Relaxed point defects in SiMgP2 (I-42d)

Each is one defect in a periodic cell, named by the atoms that it adds and removes. Nearby atoms may have rearranged, and its site needn't be the most stable one. Unless it was free, the lattice is the bulk crystal's, which may come from another functional.

Li in place of one Mg atom (LiMg11P24Si12, charge -1), loosely relaxed in r2SCAN:
48
Lattice="-8.5833 2.8611 -5.096 -2.8611 8.5833 5.096 2.8611 8.5833 -5.096" pbc="T T T"
Si -5.721 11.444 -10.183
Si -5.7 8.593 -7.618
Mg -2.9 11.432 -7.588
Si -5.736 14.303 -7.617
P -7.162 7.406 -6.364
P -4.324 9.781 -6.301
P -7.113 13.119 -6.309
Mg -5.731 5.717 -5.099
Si -8.581 8.597 -5.071
Si -2.865 8.58 -5.112
Mg -0.011 11.44 -5.075
Li -5.729 11.452 -5.104
Si -2.865 14.304 -5.088
P -7.382 10.052 -3.872
P -4.057 12.836 -3.895
P -7.4 4.294 -3.807
P -4.043 7.14 -3.832
P 1.682 7.148 -3.812
P -1.657 9.981 -3.8
P -7.398 15.739 -3.814
Si -2.859 5.716 -2.555
Mg -5.729 8.621 -2.608
Si -8.58 11.431 -2.581
Si -2.868 11.458 -2.59
Mg -5.706 14.262 -2.608
Mg 0.047 8.595 -2.486
P -1.439 1.183 -1.262
P -4.287 4.544 -1.271
P -7.132 6.927 -1.287
P -1.432 6.899 -1.271
P -10.011 10.267 -1.276
P -4.297 10.276 -1.29
P -7.163 12.63 -1.283
P -1.441 12.63 -1.282
P -4.296 15.967 -1.293
Mg -8.579 8.583 0.001
Mg -2.862 8.599 -0.024
Si -5.732 11.449 -0.009
Si 0.009 11.451 -0.018
Mg -2.857 14.31 -0.001
P -1.187 4.287 1.281
P -4.523 7.164 1.266
P -6.915 10.026 1.288
P -1.191 10.024 1.264
P -4.529 12.867 1.273
Mg -2.863 5.725 2.55
Si -5.723 8.578 2.541
Mg -2.859 11.442 2.557

Li in place of one Mg atom (LiMg11P24Si12, charge +1), loosely relaxed in r2SCAN:
48
Lattice="-8.5833 2.8611 -5.096 -2.8611 8.5833 5.096 2.8611 8.5833 -5.096" pbc="T T T"
Si -5.73 11.451 -10.078
Si -5.828 8.398 -7.729
Mg -2.983 11.442 -7.205
P -7.2 7.042 -6.636
P -7.248 13.266 -6.549
P -4.752 9.532 -6.039
Li -5.659 11.885 -5.457
Si -8.289 8.465 -5.335
Mg -5.772 5.697 -4.996
Si -2.971 8.48 -4.951
Mg 0.088 11.499 -4.809
P -6.545 9.791 -4.641
P -4.074 12.867 -3.926
P -7.36 15.763 -3.941
P 1.643 7.085 -3.836
P -1.771 9.978 -3.783
P -4.046 7.009 -3.676
P -7.365 4.23 -3.648
Mg -5.708 14.316 -2.689
Mg -5.677 8.587 -2.58
Mg 0.003 8.569 -2.577
Si -2.953 11.466 -2.566
Si -8.529 5.812 -2.531
Si -2.801 5.616 -2.447
Si -2.918 17.216 -2.437
Si -8.789 11.85 -2.298
P -1.493 12.712 -1.368
P -1.308 6.834 -1.288
P -9.998 10.341 -1.251
P -7.095 12.697 -1.27
P -4.433 16.014 -1.275
P -7.095 6.964 -1.23
P -4.356 10.28 -1.218
P -1.476 1.198 -1.117
P -4.222 4.535 -1.075
Mg -2.885 8.484 -0.118
Si -0.019 11.552 -0.131
Mg -8.517 8.655 -0.001
Mg -2.95 14.324 -0.048
Si -5.681 5.79 0.09
Si -5.802 11.419 0.104
P -1.121 9.939 1.079
P -0.942 4.484 1.288
P -4.546 12.834 1.269
P -4.542 7.254 1.364
P -7.031 10.086 1.466
Mg -3.004 11.191 2.361
Mg -2.805 5.79 2.488

Li in place of one Mg atom (LiMg11P24Si12, charge +3), relaxed in r2SCAN:
48
Lattice="-8.5833 2.8611 -5.096 -2.8611 8.5833 5.096 2.8611 8.5833 -5.096" pbc="T T T"
Si -5.733 11.423 -10.068
Si -5.828 8.325 -7.73
Mg -2.895 11.441 -7.225
P -7.375 13.341 -6.681
P -7.199 6.998 -6.61
P -4.797 9.507 -6.048
Li -5.595 11.931 -5.688
Si -8.286 8.471 -5.38
Mg -5.773 5.665 -4.94
Si -2.934 8.504 -4.925
Mg 0.113 11.543 -4.835
P -6.541 9.856 -4.72
P -4.075 12.852 -3.977
P -7.336 15.725 -3.93
P 1.66 7.036 -3.839
P -1.78 10.045 -3.803
P -4.06 7.047 -3.667
P -7.395 4.189 -3.589
Mg -0.014 8.513 -2.654
Mg -5.705 14.278 -2.658
Mg -5.694 8.637 -2.567
Si -2.793 5.636 -2.455
Si -8.508 5.856 -2.546
Si -2.983 11.483 -2.537
Si -2.906 17.214 -2.407
Si -8.798 11.856 -2.252
P -1.449 12.689 -1.377
P -1.313 6.864 -1.301
P -7.096 6.988 -1.228
P -9.995 10.334 -1.225
P -4.361 10.283 -1.2
P -7.094 12.695 -1.23
P -4.428 16.016 -1.24
P -1.479 1.19 -1.078
P -4.216 4.567 -1.081
Mg -2.901 8.463 -0.098
Si -0.046 11.53 -0.059
Mg -8.523 8.656 0.015
Mg -2.955 14.293 -0.037
Si -5.681 5.81 0.084
Si -5.81 11.414 0.133
P -1.123 9.897 1.1
P -0.932 4.526 1.279
P -4.545 12.825 1.285
P -4.556 7.245 1.393
P -7.019 10.059 1.478
Mg -3.013 11.158 2.382
Mg -2.793 5.812 2.496

Li in place of one Mg atom (LiMg11P24Si12, atomic moments summing to 0.5 μB), relaxed in r2SCAN:
48
Lattice="-8.5833 2.8611 -5.096 -2.8611 8.5833 5.096 2.8611 8.5833 -5.096" pbc="T T T"
Si -5.726 11.442 -10.183
Si -5.716 8.584 -7.601
Mg -2.9 11.433 -7.586
Si -5.714 14.303 -7.615
P -7.164 7.384 -6.357
P -4.311 9.763 -6.292
P -7.14 13.137 -6.304
Mg -5.734 5.704 -5.086
Si -2.858 8.555 -5.09
Li -5.734 11.422 -5.098
Mg -0.012 11.432 -5.082
P -7.409 10.035 -3.869
P -4.057 12.851 -3.905
P -7.404 4.282 -3.798
P -4.046 7.127 -3.821
P 1.681 7.141 -3.81
P -1.655 9.977 -3.798
P -7.406 15.747 -3.818
Si -2.864 5.696 -2.556
Mg -5.716 8.615 -2.611
Si -8.595 11.446 -2.581
Si -2.877 11.433 -2.585
Mg -5.729 14.26 -2.604
Si -2.873 17.164 -2.557
Mg 0.031 8.555 -2.479
P -1.447 1.173 -1.26
P -4.291 4.534 -1.269
P -7.134 6.939 -1.285
P -1.448 6.88 -1.26
P -10.02 10.268 -1.285
P -4.313 10.271 -1.289
P -7.171 12.631 -1.285
P -1.451 12.635 -1.303
P -4.306 15.96 -1.299
Si -5.715 5.731 -0.008
Si -0.009 5.707 0.015
Mg -8.587 8.592 -0.005
Mg -2.876 8.592 -0.027
Si -5.746 11.448 -0.006
Si -0.027 11.471 0.002
Mg -2.868 14.303 0.002
P -1.197 4.271 1.291
P -4.532 7.16 1.274
P -6.931 10.025 1.289
P -1.21 10.021 1.256
P -4.532 12.857 1.271
Mg -2.863 5.728 2.542
Mg -2.874 11.429 2.559

Li in place of one Mg atom (LiMg11P24Si12, charge +2, atomic moments summing to 0.5 μB), loosely relaxed in r2SCAN:
48
Lattice="-8.5833 2.8611 -5.096 -2.8611 8.5833 5.096 2.8611 8.5833 -5.096" pbc="T T T"
Si -5.734 11.432 -10.065
Si -5.819 8.362 -7.717
Mg -2.923 11.424 -7.206
P -7.188 7.016 -6.612
P -7.352 13.338 -6.65
P -4.742 9.522 -6.053
Li -5.588 11.915 -5.674
Si -8.275 8.475 -5.361
Mg -5.771 5.679 -4.948
Si -2.957 8.48 -4.946
Mg 0.091 11.519 -4.826
P -6.534 9.852 -4.705
P -4.098 12.862 -3.961
P -7.349 15.74 -3.931
P 1.655 7.049 -3.832
P -1.778 10.004 -3.798
P -4.048 7.032 -3.66
P -7.381 4.199 -3.6
Mg -5.705 14.297 -2.664
Mg -0.022 8.518 -2.628
Mg -5.692 8.633 -2.591
Si -2.98 11.467 -2.567
Si -8.498 5.848 -2.536
Si -2.806 5.621 -2.443
Si -2.91 17.213 -2.412
Si -8.793 11.854 -2.264
P -1.475 12.692 -1.388
P -1.317 6.84 -1.285
P -4.426 16.005 -1.258
P -7.086 6.987 -1.223
P -9.994 10.337 -1.229
P -4.361 10.282 -1.21
P -7.098 12.701 -1.241
P -1.474 1.194 -1.088
P -4.219 4.545 -1.072
Mg -2.906 8.473 -0.109
Si -0.057 11.548 -0.072
Mg -8.517 8.659 0.019
Mg -2.95 14.306 -0.043
Si -5.681 5.792 0.092
Si -5.802 11.419 0.12
P -1.134 9.912 1.1
P -0.938 4.504 1.28
P -4.546 12.834 1.28
P -4.553 7.244 1.385
P -7.014 10.072 1.477
Mg -3.013 11.184 2.385
Mg -2.798 5.805 2.496
